Relaxed crystal structures

HfGe (Fm-3m), relaxed in r2SCAN:
{"group": "Fm-3m", "cell": {"a": 5.417}, "sites": [["Hf", "4a", 0, 0, 0], ["Ge", "4b", 0.5, 0.5, 0.5]]}
